Relaxed crystal structures

HoZn2 (Imma), relaxed in PBE:
{"group": "Imma", "cell": {"a": 4.467, "b": 7.038, "c": 7.568}, "sites": [["Ho", "4e", 0, 0.25, 0.0273], ["Zn", "8h", 0, 0.0405, 0.6662]]}

LuCu2 (Imma), relaxed in PBE:
{"group": "Imma", "cell": {"a": 4.278, "b": 6.63, "c": 7.244}, "sites": [["Lu", "4e", 0, 0.25, 0.0476], ["Cu", "8h", 0, 0.0521, 0.6646]]}

HoHg2 (P6/mmm), relaxed in PBE:
{"group": "P6/mmm", "cell": {"a": 4.926, "c": 3.437}, "sites": [["Ho", "1a", 0, 0, 0], ["Hg", "2d", "1/3", "2/3", 0.5]]}

LaNi2 (P6/mmm), relaxed in PBE:
{"group": "P6/mmm", "cell": {"a": 4.092, "c": 4.015}, "sites": [["La", "1a", 0, 0, 0], ["Ni", "2d", "1/3", "2/3", 0.5]]}

CeNi2 (Imma), relaxed in PBE:
{"group": "Imma", "cell": {"a": 3.974, "b": 6.925, "c": 7.504}, "sites": [["Ce", "4e", 0, 0.25, 0.031], ["Ni", "8h", 0, 0.0451, 0.6577]]}

ThNi2 (Cmmm), relaxed in PBE:
{"group": "Cmmm", "cell": {"a": 3.998, "b": 7.321, "c": 3.78}, "sites": [["Th", "2a", 0, 0, 0], ["Ni", "4j", 0, 0.337, 0.5]]}

ScGa2 (Imma), relaxed in PBE:
{"group": "Imma", "cell": {"a": 4.109, "b": 6.622, "c": 8.009}, "sites": [["Sc", "4e", 0, 0.25, 0.0626], ["Ga", "8h", 0, 0.0464, 0.6576]]}
